Relaxed point defects in Y2Mo3O12 (Pbcn)

Each is one defect in a periodic cell, named by the atoms that it adds and removes. Nearby atoms may have rearranged, and its site needn't be the most stable one. Unless it was free, the lattice is the bulk crystal's, which may come from another functional.

Pd in place of one Y atom (Mo12O48PdY7, charge +1), relaxed in r2SCAN:
68
Lattice="0 10.0194 0 0 0 10.1281 13.9813 0 0" pbc="T T T"
O 3.467 2.004 0.027
O 10.715 3.119 0.238
Pd 1.559 2.491 0.302
Y 5.291 7.538 0.326
O 10.338 8.164 0.256
O 13.619 2.957 0.566
O 7.443 8.191 0.646
O 8.929 0.605 0.84
O 12.181 5.504 0.795
Mo 12.104 3.771 1.094
Mo 8.981 8.89 1.146
O 7.82 3.746 1.425
O 13.303 8.805 1.364
O 1.315 0.929 1.527
O 5.803 5.806 1.691
O 2.061 3.643 1.849
O 4.688 8.62 2.226
Mo 0.193 9.875 2.452
Mo 6.952 4.783 2.559
O 11.87 3.513 2.815
O 9.213 8.615 2.867
O 13.002 0.815 3.335
O 8.115 5.812 3.386
Mo 1.954 3.928 3.638
O 1.081 8.897 3.613
O 6.108 3.784 3.74
Mo 4.959 8.917 3.945
O 1.885 5.652 4.002
O 4.945 0.627 4.294
O 0.502 3.181 4.254
O 6.515 8.253 4.403
O 3.307 3.229 4.509
Y 12.369 2.475 4.8
Y 8.612 7.521 4.763
O 3.711 8.115 4.906
O 10.308 1.832 5.331
O 10.667 6.797 5.295
Y 5.287 2.546 5.416
Y 1.658 7.491 5.369
O 13.494 6.928 5.624
O 7.411 1.819 5.737
O 12.139 4.397 5.917
O 8.926 9.408 5.956
Mo 8.953 1.125 6.237
Mo 12.025 6.142 6.194
O 7.847 6.25 6.446
O 13.276 1.304 6.539
O 5.763 4.282 6.774
O 1.256 9.266 6.816
O 2.109 6.207 7.24
O 4.54 1.579 7.423
Mo 6.946 5.289 7.614
Mo 0.182 0.321 7.705
O 11.841 6.494 7.915
O 9.162 1.433 7.958
O 8.061 4.243 8.496
O 13.03 9.323 8.576
O 6.113 6.37 8.729
O 1.1 1.361 8.847
Mo 1.96 5.838 8.961
Mo 4.752 1.242 9.134
O 1.83 4.053 9.212
O 4.782 9.517 9.387
O 0.504 6.629 9.522
O 6.322 1.876 9.601
O 3.309 6.55 9.831
Y 12.394 7.504 9.849
Y 8.546 2.51 9.853

Pd in place of one Y atom (Mo12O48PdY7, charge +3), loosely relaxed in r2SCAN:
68
Lattice="0 10.0194 0 0 0 10.1281 13.9813 0 0" pbc="T T T"
O 10.642 3.225 0.336
Y 5.416 7.694 0.283
O 10.45 8.203 0.328
Pd 1.373 2.395 0.424
O 13.425 2.575 0.45
O 7.514 8.312 0.525
O 9.003 0.687 0.789
O 12.401 5.376 0.908
Mo 9.046 8.98 1.118
Mo 12.112 3.666 1.166
O 7.728 3.765 1.349
O 13.378 8.788 1.393
O 5.862 5.96 1.577
O 1.327 1.026 1.799
O 1.624 3.804 1.788
O 4.684 8.697 2.145
Mo 6.978 4.904 2.463
Mo 0.146 9.844 2.568
O 9.164 8.715 2.846
O 11.965 3.378 2.876
O 8.218 5.873 3.234
O 12.905 0.688 3.462
Mo 1.832 3.896 3.63
O 6.095 3.987 3.682
O 1.05 8.862 3.696
Mo 4.965 8.915 3.882
O 1.785 5.577 4.109
O 3.307 3.199 4.248
O 4.979 0.615 4.277
O 6.51 8.21 4.291
O 0.515 3.058 4.405
Y 8.635 7.524 4.732
O 3.703 8.09 4.821
Y 12.38 2.399 4.969
Y 5.334 2.619 5.219
O 10.321 1.797 5.411
O 10.677 6.81 5.41
Y 1.68 7.472 5.389
O 7.405 1.884 5.629
O 13.533 6.901 5.764
O 8.826 9.418 5.934
O 12.159 4.385 5.959
Mo 8.887 1.128 6.217
Mo 12.037 6.121 6.284
O 7.709 6.213 6.321
O 13.374 1.241 6.739
O 5.654 4.224 6.796
O 1.357 9.186 6.881
O 4.466 1.585 7.241
O 2.296 6.137 7.336
Mo 6.831 5.32 7.552
Mo 0.289 0.185 7.826
O 8.998 1.432 7.95
O 11.868 6.408 8.026
O 7.962 4.344 8.492
O 5.978 6.458 8.613
O 13.166 9.137 8.662
O 1.31 1.079 9.049
Mo 4.616 1.489 8.954
Mo 2.189 5.694 9.005
O 2.348 3.618 9.123
O 6.19 2.018 9.391
O 0.641 6.209 9.535
O 4.514 9.855 9.454
Y 8.565 2.601 9.799
O 3.328 2.872 9.876
O 3.362 6.584 9.892
Y 12.411 7.396 9.935

Pd in place of one Y atom (Mo12O48PdY7, charge -3), relaxed in r2SCAN:
68
Lattice="0 10.0194 0 0 0 10.1281 13.9813 0 0" pbc="T T T"
O 10.255 8.228 0.133
O 10.637 3.19 0.204
Y 5.236 7.505 0.31
Pd 1.52 2.451 0.377
O 7.432 8.182 0.695
O 13.435 3.359 0.828
O 8.894 0.628 0.882
O 11.877 5.737 0.938
Mo 8.978 8.902 1.131
Mo 11.884 3.978 1.233
O 13.137 8.745 1.335
O 7.824 3.722 1.367
O 5.842 5.785 1.715
O 1.227 0.677 1.805
O 2.285 3.731 2.102
O 4.677 8.581 2.216
Mo 6.988 4.739 2.542
Mo 0.016 9.731 2.558
O 9.296 8.581 2.844
O 11.569 3.631 2.955
O 12.824 0.76 3.42
O 8.17 5.749 3.388
O 6.152 3.725 3.709
O 0.822 8.655 3.728
Mo 2.02 3.993 3.786
Mo 4.994 8.916 3.917
O 2.02 5.745 4.114
O 5.102 0.636 4.184
O 0.425 3.331 4.264
O 6.54 8.181 4.353
Y 12.417 2.498 4.71
O 3.32 3.192 4.734
Y 8.668 7.5 4.709
O 3.72 8.238 4.92
O 10.28 1.795 5.24
O 10.701 6.815 5.241
Y 5.26 2.509 5.431
Y 1.635 7.503 5.427
O 7.451 1.821 5.772
O 13.522 6.708 5.853
O 8.918 9.371 5.918
O 11.929 4.326 6.008
Mo 8.995 1.097 6.211
Mo 11.941 6.063 6.269
O 7.881 6.316 6.444
O 13.148 1.378 6.489
O 5.843 4.296 6.715
O 1.167 9.264 6.714
O 2.339 6.404 7.231
O 4.619 1.461 7.254
Mo 0.017 0.271 7.61
Mo 7.003 5.293 7.588
O 9.304 1.403 7.921
O 11.595 6.406 7.957
O 8.15 4.251 8.431
O 12.813 9.227 8.432
O 6.157 6.316 8.745
O 0.9 1.185 8.779
Mo 2.003 5.959 8.926
Mo 4.943 1.111 8.991
O 1.97 4.247 9.031
O 4.935 9.356 9.296
O 6.556 1.775 9.378
O 0.4 6.614 9.386
Y 8.633 2.496 9.787
Y 12.405 7.514 9.806
O 3.793 1.881 10.002
O 3.308 6.621 9.979

Pd in place of one Y atom (Mo12O48PdY7, charge -2, atomic moments summing to 1 μB), loosely relaxed in r2SCAN:
68
Lattice="0 10.0194 0 0 0 10.1281 13.9813 0 0" pbc="T T T"
O 10.282 8.225 0.135
Y 5.276 7.478 0.283
Pd 1.581 2.501 0.371
O 10.432 3.397 0.353
O 7.445 8.19 0.676
O 13.205 3.235 0.752
O 8.925 0.628 0.862
O 11.97 5.79 1.039
Mo 8.994 8.905 1.118
O 7.646 3.68 1.275
Mo 11.803 4.03 1.31
O 13.197 8.792 1.421
O 1.188 0.851 1.732
O 5.786 5.804 1.75
O 2.155 3.74 2.079
O 4.639 8.576 2.164
Mo 6.964 4.738 2.503
Mo 0.082 9.834 2.574
O 9.311 8.588 2.828
O 11.6 3.664 3.047
O 8.219 5.735 3.259
O 12.877 0.8 3.462
O 6.187 3.759 3.736
O 0.99 8.826 3.726
Mo 1.995 4.016 3.782
Mo 4.995 8.898 3.859
O 5.097 0.617 4.123
O 1.994 5.765 4.1
O 0.461 3.32 4.344
O 6.554 8.176 4.253
O 3.346 3.237 4.657
Y 8.659 7.466 4.662
Y 12.413 2.518 4.792
O 3.762 8.208 4.905
O 10.29 1.79 5.241
O 10.663 6.777 5.306
Y 5.275 2.482 5.379
Y 1.662 7.541 5.428
O 13.503 6.83 5.738
O 7.458 1.807 5.773
O 8.918 9.351 5.879
O 12.055 4.369 6.074
Mo 9.002 1.072 6.199
Mo 11.99 6.113 6.277
O 7.791 6.253 6.344
O 13.193 1.349 6.537
O 5.772 4.237 6.736
O 1.217 9.256 6.803
O 4.599 1.386 7.161
O 2.212 6.279 7.214
Mo 6.976 5.237 7.538
Mo 0.088 0.301 7.683
O 9.343 1.365 7.904
O 11.731 6.489 7.974
O 8.157 4.192 8.318
O 12.902 9.297 8.55
O 0.974 1.262 8.817
O 6.198 6.244 8.752
Mo 4.998 1.005 8.87
Mo 1.983 5.922 8.945
O 6.629 1.625 9.213
O 1.895 4.21 9.182
O 4.959 9.256 9.165
O 0.464 6.671 9.479
Y 8.602 2.477 9.743
O 3.92 1.782 9.932
O 3.342 6.594 9.889
Y 12.436 7.545 9.887

Pd in place of one Y atom (Mo12O48PdY7, atomic moments summing to 1 μB), loosely relaxed in r2SCAN:
68
Lattice="0 10.0194 0 0 0 10.1281 13.9813 0 0" pbc="T T T"
O 10.71 3.128 0.199
O 10.324 8.178 0.242
Pd 1.564 2.504 0.306
Y 5.279 7.535 0.331
O 13.606 3.035 0.612
O 7.445 8.184 0.658
O 8.918 0.612 0.836
O 12.129 5.538 0.821
Mo 12.075 3.798 1.099
Mo 8.98 8.897 1.145
O 7.841 3.753 1.42
O 13.299 8.787 1.35
O 1.289 0.917 1.508
O 5.815 5.8 1.695
O 2.172 3.708 2.052
O 4.677 8.613 2.229
Mo 0.189 9.868 2.434
Mo 6.966 4.779 2.559
O 11.802 3.518 2.813
O 9.23 8.623 2.866
O 12.986 0.806 3.307
O 8.125 5.812 3.391
O 1.089 8.896 3.599
O 6.126 3.776 3.735
Mo 1.982 3.967 3.773
Mo 4.967 8.924 3.944
O 1.919 5.708 4.091
O 4.971 0.637 4.269
O 0.48 3.221 4.315
O 6.529 8.256 4.387
O 3.322 3.247 4.682
Y 12.387 2.476 4.757
Y 8.628 7.53 4.754
O 3.732 8.144 4.93
O 10.294 1.842 5.297
O 10.664 6.8 5.296
Y 5.285 2.542 5.431
Y 1.651 7.512 5.373
O 7.426 1.819 5.728
O 13.492 6.881 5.654
O 12.092 4.377 5.92
O 8.94 9.407 5.949
Mo 8.968 1.129 6.224
Mo 12.007 6.117 6.207
O 13.16 1.238 6.448
O 7.856 6.283 6.451
O 1.219 9.226 6.747
O 5.799 4.293 6.77
O 2.123 6.217 7.251
O 4.593 1.55 7.393
Mo 0.082 0.25 7.613
Mo 6.967 5.306 7.615
O 9.182 1.446 7.945
O 11.804 6.438 7.93
O 8.095 4.269 8.492
O 12.941 9.235 8.514
O 0.969 1.273 8.71
O 6.123 6.371 8.736
Mo 1.967 5.855 8.972
Mo 4.797 1.219 9.114
O 1.87 4.087 9.241
O 4.846 9.488 9.379
O 0.494 6.624 9.528
O 6.361 1.884 9.59
Y 8.568 2.519 9.838
O 3.317 6.579 9.848
Y 12.397 7.502 9.838
O 3.494 1.949 10.078

Pd in place of one Y atom (Mo12O48PdY7, charge +2, atomic moments summing to 0.9 μB), loosely relaxed in r2SCAN:
68
Lattice="0 10.0194 0 0 0 10.1281 13.9813 0 0" pbc="T T T"
O 13.307 2.992 0.347
O 10.472 3.199 0.344
Y 5.435 7.404 0.269
O 10.42 8.364 0.26
Pd 1.446 2.759 0.525
O 7.555 8.031 0.633
O 8.693 0.609 0.883
O 12.064 5.564 0.861
Mo 11.928 3.822 1.118
Mo 8.989 8.911 1.159
O 7.678 3.753 1.262
O 13.297 8.961 1.484
O 1.182 1.201 1.763
O 5.788 5.831 1.762
O 1.706 3.964 2.035
O 4.698 8.622 2.024
Mo 7.017 4.807 2.5
Mo 0.154 10.007 2.622
O 11.909 3.493 2.858
O 9.252 8.625 2.87
O 8.288 5.783 3.226
O 12.962 0.832 3.616
O 6.241 3.814 3.722
Mo 5.001 8.888 3.747
O 1.12 9.01 3.7
Mo 1.882 3.985 3.834
O 5.111 0.602 4.037
O 6.521 8.136 4.189
O 1.905 5.673 4.292
O 3.334 3.195 4.423
O 0.514 3.2 4.579
Y 8.623 7.455 4.714
O 3.721 8.201 4.763
Y 12.331 2.593 4.903
Y 5.36 2.486 5.2
O 10.659 6.832 5.426
Y 1.699 7.58 5.404
O 10.375 1.793 5.533
O 13.509 7.084 5.638
O 7.454 1.796 5.689
O 8.881 9.352 5.893
O 12.219 4.518 6.039
Mo 8.935 1.043 6.269
O 7.699 6.131 6.288
Mo 12.082 6.268 6.284
O 5.654 4.123 6.708
O 13.469 1.455 6.832
O 1.409 9.421 6.854
O 4.604 1.21 7.026
O 2.055 6.352 7.341
Mo 6.887 5.125 7.483
Mo 0.439 0.435 7.847
O 8.988 1.217 8.024
O 11.969 6.667 8.004
O 8.047 4.06 8.285
Mo 4.679 0.843 8.716
O 6.117 6.149 8.69
O 13.377 9.45 8.779
O 5.168 9.223 8.943
O 1.712 1.537 8.973
Mo 1.973 5.984 9.066
O 1.907 4.209 9.376
O 2.838 0.769 9.454
O 5.884 1.842 9.452
O 0.548 6.754 9.722
Y 8.457 2.461 9.801
O 3.365 6.688 9.861
Y 12.437 7.563 10.009

Ca in place of one Y atom (CaMo12O48Y7, charge +1), loosely relaxed in r2SCAN:
68
Lattice="0 10.0194 0 0 0 10.1281 13.9813 0 0" pbc="T T T"
O 10.342 8.413 0.084
Y 5.386 7.454 0.252
O 10.426 3.194 0.372
Ca 1.492 2.753 0.578
O 13.268 3.273 0.605
O 7.533 8.02 0.607
O 8.668 0.61 0.887
O 11.807 5.689 0.914
Mo 8.98 8.902 1.093
Mo 11.785 3.946 1.228
O 7.602 3.683 1.333
O 0.925 0.792 1.629
O 12.986 8.705 1.565
O 5.688 5.795 1.662
O 4.763 8.658 2.045
O 2.537 3.476 2.419
Mo 6.869 4.786 2.485
Mo 13.917 9.775 2.622
O 9.313 8.561 2.788
O 11.699 3.606 2.971
O 8.107 5.773 3.248
O 12.835 0.749 3.616
O 6.008 3.845 3.695
O 0.973 8.804 3.673
Mo 5.031 8.947 3.765
O 5.086 0.669 4.032
Mo 2.106 3.835 4.069
O 6.567 8.237 4.235
O 2.089 5.591 4.264
O 0.499 3.189 4.403
Y 8.652 7.463 4.66
Y 12.383 2.561 4.84
O 3.753 8.234 4.751
O 3.286 3.095 5.156
Y 5.415 2.48 5.274
O 10.687 6.798 5.262
Y 1.723 7.484 5.297
O 7.532 1.787 5.63
O 10.431 1.77 5.59
O 13.527 6.962 5.62
O 8.942 9.33 5.893
O 12.165 4.456 6.052
Mo 12.051 6.212 6.212
Mo 8.981 1.023 6.276
O 7.8 6.186 6.325
O 13.476 1.4 6.726
O 1.384 9.308 6.728
O 5.824 4.114 6.752
O 4.71 1.17 7.046
O 2.131 6.442 7.249
Mo 6.974 5.197 7.528
Mo 0.481 0.378 7.716
O 11.845 6.676 7.903
O 8.963 1.231 8.032
O 8.129 4.192 8.408
O 1.791 1.586 8.557
O 6.102 6.227 8.658
Mo 4.719 0.966 8.757
O 13.452 9.462 8.769
Mo 2.018 6.137 8.989
O 5.154 9.35 9.082
O 2.198 4.435 9.325
O 2.872 1.175 9.439
O 5.96 1.965 9.441
O 0.447 6.683 9.588
Y 8.45 2.477 9.825
O 3.294 7.032 9.824
Y 12.387 7.533 9.916

Ca in place of one Y atom (CaMo24O96Y15, charge -1), relaxed in r2SCAN:
136
Lattice="0 10.0194 10.1281 0 10.0194 -10.1281 -13.9813 10.0194 0" pbc="T T T"
O -6.165 13.753 -8.762
O -8.17 15.796 -8.431
O -12.844 20.741 -8.389
O -9.282 18.647 -7.951
Mo -0.032 9.733 -7.578
Mo -7.004 14.772 -7.598
O -2.349 13.669 -7.203
O -5.836 15.796 -6.764
O -1.196 10.777 -6.743
O -7.85 13.758 -6.433
O -13.167 18.727 -6.41
Mo -8.991 18.961 -6.243
O -12.037 15.689 -5.972
O -7.448 18.246 -5.788
O -13.528 23.273 -5.774
Y -1.634 12.521 -5.418
Y -5.336 17.524 -5.4
O -10.689 13.242 -5.283
O -10.278 18.25 -5.272
O -3.695 11.812 -4.862
O -3.301 16.81 -4.852
Y -8.645 12.529 -4.724
Y -12.338 17.547 -4.733
O -0.472 6.794 -4.331
O -6.519 11.821 -4.348
O -5.037 9.361 -4.168
O -5.051 19.381 -4.172
O -1.958 14.359 -4.147
Mo -2.016 6.086 -3.884
Mo -4.978 11.103 -3.891
Mo -2.013 16.096 -3.875
O -0.864 11.303 -3.684
O -6.139 16.311 -3.697
O -8.147 14.272 -3.373
O -12.832 19.283 -3.366
O -9.277 11.396 -2.92
O -11.663 16.452 -2.912
O -9.285 21.429 -2.885
Mo -0.017 10.284 -2.528
Mo -6.983 15.294 -2.534
O -2.319 6.4 -2.178
O -4.677 11.414 -2.182
O -2.311 16.401 -2.166
O -1.185 9.262 -1.697
O -5.815 14.271 -1.701
O -13.188 11.258 -1.408
O -7.829 16.309 -1.371
O -13.144 21.318 -1.365
Mo -8.969 11.074 -1.203
Mo -11.971 16.129 -1.198
Mo -8.992 21.119 -1.176
Mo -11.979 26.122 -1.176
O -12.016 14.416 -0.953
O -8.908 9.323 -0.926
O -8.928 19.382 -0.898
O -12.031 24.38 -0.905
O -7.419 11.801 -0.749
O -13.531 16.834 -0.744
O -7.454 21.841 -0.722
O -13.524 26.826 -0.722
Y -1.637 7.509 -0.329
Y -5.348 12.526 -0.339
Y -1.653 17.556 -0.33
Y -5.331 22.556 -0.327
O -10.222 11.769 -0.235
O -10.682 16.838 -0.203
O -10.284 21.828 -0.204
O -10.691 26.827 -0.198
O -3.327 3.24 0.217
O -3.695 8.241 0.199
O -3.293 13.232 0.199
O -3.723 18.238 0.199
Y -8.644 7.516 0.323
Ca -12.338 12.516 0.337
Y -8.66 17.516 0.329
Y -12.337 22.536 0.325
O -6.52 8.218 0.726
O -0.465 13.239 0.724
O -6.542 18.241 0.725
O -0.525 3.259 0.772
O -1.986 5.711 0.925
O -5.04 10.681 0.904
O -1.963 15.685 0.896
O -5.06 20.694 0.895
Mo -2.045 3.963 1.209
Mo -4.98 8.941 1.177
Mo -2.012 13.949 1.175
Mo -5.001 18.955 1.175
O -0.85 8.757 1.363
O -6.127 13.757 1.371
O -0.886 18.735 1.378
O -8.141 15.796 1.701
O -12.812 20.811 1.696
O -11.656 13.682 2.238
O -9.289 18.651 2.176
O -11.683 23.661 2.166
Mo -0.004 9.77 2.526
Mo -6.977 14.77 2.534
O -4.683 8.627 2.887
O -2.311 13.639 2.884
O -4.705 18.645 2.886
O -1.175 10.795 3.351
O -5.813 15.795 3.371
O -7.822 13.755 3.698
O -13.141 18.774 3.689
Mo -11.973 13.975 3.915
Mo -8.994 18.968 3.884
Mo -11.98 23.972 3.876
O -8.932 20.709 4.149
O -8.933 10.68 4.165
O -12.03 15.723 4.187
O -7.453 18.249 4.341
O -13.524 23.258 4.326
Y -1.654 12.513 4.737
Y -5.343 17.531 4.735
O -10.682 13.259 4.904
O -10.281 18.266 4.859
O -3.721 11.82 5.254
O -3.3 16.819 5.266
Y -8.661 12.539 5.388
Y -12.341 17.552 5.399
O -0.471 6.791 5.8
O -6.541 11.814 5.785
O -1.964 14.367 5.96
Mo -4.998 11.101 6.234
O -0.889 11.288 6.407
O -6.147 16.306 6.433
O -12.833 19.26 6.747
O -8.158 14.264 6.762
O -11.679 16.42 7.247
Mo -0.038 10.262 7.576
Mo -6.992 15.286 7.596
O -4.704 11.414 7.943
O -1.21 9.228 8.414
O -5.825 14.262 8.427
O -7.841 16.294 8.762

Cu in place of one Y atom (CuMo12O48Y7, atomic moments summing to 2 μB), loosely relaxed in r2SCAN:
68
Lattice="0 10.0194 0 0 0 10.1281 13.9813 0 0" pbc="T T T"
O 10.705 3.107 0.212
O 10.331 8.171 0.241
Cu 1.536 2.491 0.311
Y 5.264 7.541 0.317
O 13.604 3.009 0.582
O 7.444 8.169 0.642
O 8.903 0.599 0.826
O 12.142 5.516 0.813
Mo 12.088 3.771 1.094
Mo 8.976 8.884 1.134
O 7.84 3.759 1.421
O 13.307 8.777 1.369
O 1.257 0.928 1.563
O 5.816 5.809 1.694
O 2.082 3.621 1.9
O 4.672 8.603 2.233
Mo 0.191 9.856 2.47
Mo 6.96 4.782 2.559
O 11.843 3.486 2.817
O 9.217 8.614 2.858
O 12.984 0.773 3.375
O 8.121 5.805 3.402
Mo 1.963 3.938 3.647
O 1.103 8.879 3.628
O 6.113 3.773 3.726
Mo 4.962 8.907 3.948
O 1.904 5.674 3.998
O 4.965 0.618 4.286
O 0.49 3.207 4.26
O 6.526 8.24 4.381
O 3.316 3.229 4.535
Y 12.398 2.459 4.783
Y 8.628 7.526 4.753
O 3.734 8.114 4.935
O 10.305 1.839 5.324
O 10.668 6.798 5.295
Y 5.263 2.542 5.42
Y 1.658 7.492 5.384
O 13.497 6.897 5.649
O 7.416 1.836 5.713
O 12.109 4.383 5.922
O 8.918 9.415 5.938
Mo 8.95 1.134 6.222
Mo 12.016 6.124 6.206
O 13.271 1.303 6.531
O 7.856 6.283 6.453
O 5.786 4.3 6.746
O 1.27 9.256 6.826
O 2.124 6.193 7.231
O 4.564 1.582 7.398
Mo 6.957 5.301 7.607
Mo 0.167 0.306 7.707
O 9.15 1.437 7.946
O 11.817 6.463 7.926
O 8.078 4.257 8.483
O 13.001 9.287 8.557
O 6.113 6.366 8.727
O 1.028 1.332 8.861
Mo 1.965 5.835 8.962
Mo 4.76 1.244 9.126
O 1.838 4.089 9.242
O 4.818 9.509 9.391
O 0.495 6.627 9.51
O 6.323 1.915 9.608
Y 8.55 2.515 9.845
O 3.322 6.553 9.841
Y 12.417 7.496 9.857
O 3.454 1.961 10.082

Cu in place of one Y atom (CuMo12O48Y7, charge +2), loosely relaxed in r2SCAN:
68
Lattice="0 10.0194 0 0 0 10.1281 13.9813 0 0" pbc="T T T"
O 10.766 3.207 0.207
Y 5.383 7.658 0.287
O 10.447 8.262 0.454
O 7.528 8.281 0.613
O 12.404 5.475 0.707
O 8.955 0.709 0.871
Mo 12.307 3.727 0.855
Mo 9.016 9.005 1.216
O 13.546 9.204 1.208
O 7.848 3.79 1.438
O 5.855 5.875 1.603
O 1.592 2.662 2.236
O 4.693 8.616 2.21
O 1.71 1.23 2.388
Mo 6.942 4.838 2.524
O 12.363 3.325 2.582
Mo 0.299 9.928 2.61
O 9.117 8.768 2.955
O 8.094 5.841 3.396
O 13.044 0.675 3.546
O 1.021 8.651 3.547
O 6.017 3.834 3.653
Mo 1.855 3.582 3.948
O 1.87 5.324 3.934
Mo 4.919 8.906 3.933
O 4.913 0.62 4.24
O 6.463 8.244 4.433
Y 12.271 2.493 4.788
O 3.26 3.034 4.79
Y 8.574 7.543 4.786
O 3.624 8.093 4.846
O 0.492 3.089 4.889
O 10.33 1.68 5.325
Y 5.421 2.521 5.348
O 10.663 6.928 5.374
Y 1.639 7.329 5.358
O 13.497 6.728 5.613
O 7.474 1.777 5.667
O 11.883 4.381 5.873
O 8.87 9.342 6.107
Mo 11.962 6.118 6.228
Mo 8.961 1.062 6.276
O 7.806 6.232 6.412
O 13.194 1.316 6.567
O 1.073 9.146 6.65
O 5.792 4.211 6.797
O 4.711 1.406 7.236
O 2.138 6.2 7.278
Mo 0.06 0.199 7.615
Mo 6.927 5.299 7.611
O 9.125 1.471 7.98
O 11.874 6.438 7.968
O 12.837 9.236 8.414
O 8.085 4.336 8.532
O 6.068 6.409 8.678
O 1.065 1.011 8.891
Mo 4.716 1.345 8.984
Mo 1.995 6.093 9.041
O 6.218 2.061 9.549
O 0.567 6.99 9.501
O 4.741 9.681 9.467
O 3.238 2.242 9.608
Cu 1.453 2.647 9.589
O 1.868 4.427 9.684
Y 8.54 2.591 9.848
O 3.354 6.86 9.818
Y 12.403 7.566 9.852
O 13.663 2.935 10.056

Cu in place of one Y atom (CuMo12O48Y7, charge -1, atomic moments summing to 1 μB), loosely relaxed in r2SCAN:
68
Lattice="0 10.0194 0 0 0 10.1281 13.9813 0 0" pbc="T T T"
O 10.317 8.209 0.192
O 10.584 3.222 0.274
Y 5.266 7.493 0.286
Cu 1.535 2.498 0.361
O 13.394 3.188 0.713
O 7.448 8.152 0.657
O 8.895 0.603 0.841
O 12.008 5.679 0.943
Mo 8.98 8.887 1.126
Mo 11.921 3.919 1.224
O 7.791 3.736 1.356
O 13.297 8.792 1.406
O 1.205 0.956 1.612
O 5.808 5.792 1.702
O 2.094 3.623 1.96
O 4.65 8.559 2.197
Mo 6.973 4.761 2.528
Mo 0.17 9.877 2.516
O 9.266 8.602 2.844
O 11.691 3.579 2.957
O 8.162 5.778 3.349
O 12.955 0.79 3.421
O 6.149 3.752 3.707
Mo 1.977 3.975 3.68
O 1.097 8.903 3.676
Mo 4.973 8.887 3.899
O 1.936 5.721 4.012
O 5.014 0.606 4.183
O 0.489 3.264 4.299
O 6.541 8.212 4.315
O 3.335 3.249 4.562
Y 8.646 7.5 4.71
Y 12.417 2.496 4.794
O 3.752 8.141 4.929
O 10.323 1.805 5.293
O 10.675 6.798 5.302
Y 5.273 2.5 5.379
Y 1.668 7.517 5.42
O 7.45 1.823 5.702
O 13.508 6.889 5.693
O 8.92 9.382 5.906
O 12.096 4.392 5.999
Mo 8.979 1.103 6.199
Mo 12.013 6.136 6.244
O 7.838 6.275 6.407
O 13.287 1.333 6.548
O 5.795 4.263 6.708
O 1.297 9.272 6.864
O 4.632 1.451 7.244
O 2.131 6.171 7.231
Mo 6.967 5.265 7.561
Mo 0.167 0.324 7.73
O 9.222 1.399 7.917
O 11.786 6.496 7.952
O 8.111 4.224 8.403
O 12.985 9.3 8.558
O 6.133 6.292 8.72
O 0.98 1.338 8.91
Mo 4.902 1.1 8.976
Mo 1.956 5.819 8.969
O 1.841 4.095 9.288
O 4.918 9.353 9.262
O 6.476 1.784 9.436
O 0.477 6.615 9.506
Y 8.579 2.495 9.794
O 3.677 1.816 9.941
O 3.322 6.526 9.854
Y 12.433 7.525 9.888

Cu in place of one Y atom (CuMo12O48Y7, charge +1, atomic moments summing to 1.1 μB), loosely relaxed in r2SCAN:
68
Lattice="0 10.0194 0 0 0 10.1281 13.9813 0 0" pbc="T T T"
O 3.432 2.047 0.029
O 10.769 3.094 0.199
Cu 1.559 2.508 0.31
Y 5.286 7.543 0.335
O 10.352 8.158 0.278
O 13.674 2.931 0.557
O 7.449 8.18 0.642
O 8.92 0.601 0.832
O 12.224 5.482 0.775
Mo 12.153 3.745 1.068
Mo 8.982 8.887 1.148
O 13.374 8.838 1.324
O 7.875 3.761 1.444
O 1.363 1.002 1.521
O 5.828 5.801 1.679
O 2.086 3.726 1.883
O 4.686 8.607 2.243
Mo 0.24 9.923 2.419
Mo 6.972 4.785 2.564
O 11.889 3.483 2.784
O 9.202 8.622 2.872
O 13.026 0.841 3.299
O 8.11 5.822 3.414
Mo 1.967 3.965 3.649
O 1.125 8.955 3.592
O 6.116 3.777 3.729
O 1.895 5.69 4.026
Mo 4.958 8.92 3.961
O 0.496 3.204 4.232
O 4.937 0.631 4.3
O 6.519 8.268 4.419
O 3.32 3.247 4.523
Y 12.393 2.478 4.801
Y 8.614 7.539 4.78
O 3.722 8.115 4.932
O 10.312 1.853 5.329
O 10.664 6.809 5.308
Y 5.278 2.554 5.416
Y 1.658 7.507 5.375
O 13.491 6.947 5.604
O 7.413 1.827 5.727
O 12.145 4.409 5.897
O 8.939 9.425 5.963
Mo 8.958 1.144 6.234
Mo 12.032 6.152 6.189
O 13.286 1.304 6.517
O 7.855 6.268 6.466
O 5.78 4.291 6.768
O 1.284 9.252 6.799
O 2.075 6.184 7.273
O 4.539 1.6 7.445
Mo 6.948 5.302 7.624
Mo 0.19 0.301 7.684
O 11.867 6.49 7.916
O 9.157 1.461 7.956
O 8.058 4.263 8.521
O 13.035 9.29 8.562
O 6.099 6.383 8.727
O 1.097 1.299 8.826
Mo 1.956 5.794 8.992
Mo 4.731 1.272 9.167
O 1.818 4.005 9.224
O 4.763 9.546 9.435
O 6.297 1.919 9.644
O 0.51 6.591 9.58
O 3.326 6.493 9.846
Y 12.411 7.513 9.844
Y 8.565 2.521 9.86
